Relaxed surfaces of Cu3Au4 (I4/mmm)

Miller indices refer to the conventional cell with roughly a = 2.9 Å, c = 25.4 Å. A slab's termination, or an adsorbate's site, needn't be the most stable one. Unless it was free, the lattice is the bulk crystal's, which may come from another functional.

A (001) slab (4 Au and 3 Cu atoms), relaxed in r2SCAN:
7
Lattice="2.8569 0 0 0 2.8569 0 0 0 24.869" pbc="T T F"
Au 0 0 7.139
Cu 1.428 1.428 8.859
Au 0 0 10.656
Cu 1.428 1.428 12.435
Au 0 0 14.213
Cu 1.428 1.428 16.01
Au 0 0 17.73

A (107) slab (20 Au and 15 Cu atoms), relaxed in r2SCAN:
35
Lattice="2.8569 0 0 -1.4284 16.2767 0 0 0 23.4578" pbc="T T F"
Au -0.002 9.903 7.142
Au -0.001 14.454 7.114
Au -0.002 0.763 7.225
Au -0.002 5.333 7.237
Cu 1.427 12.164 7.232
Cu 1.426 7.581 7.306
Cu 1.427 2.995 7.352
Cu 1.428 10.422 9.341
Au 0 12.693 9.424
Cu 1.428 1.262 9.468
Au 0 3.552 9.534
Cu 1.428 5.844 9.461
Au -0.001 8.132 9.491
Au 1.429 15.279 9.587
Au 0 10.802 11.571
Au 0 1.714 11.743
Cu 1.428 3.992 11.729
Au 0 6.27 11.715
Cu 1.428 8.543 11.698
Cu 0 15.716 11.76
Au 1.428 13.458 11.887
Au 0 4.431 13.924
Au 0 8.981 13.871
Cu 1.429 2.139 13.997
Cu 1.429 6.721 13.989
Au 1.429 11.567 14.034
Au 1.429 16.128 13.966
Cu 0 13.838 14.117
Cu 1.43 4.988 16.106
Cu 1.431 0.402 16.152
Au 0.002 2.65 16.221
Au 0.002 7.22 16.233
Cu 0.001 12.096 16.226
Au 1.43 9.806 16.344
Au 1.431 14.357 16.315
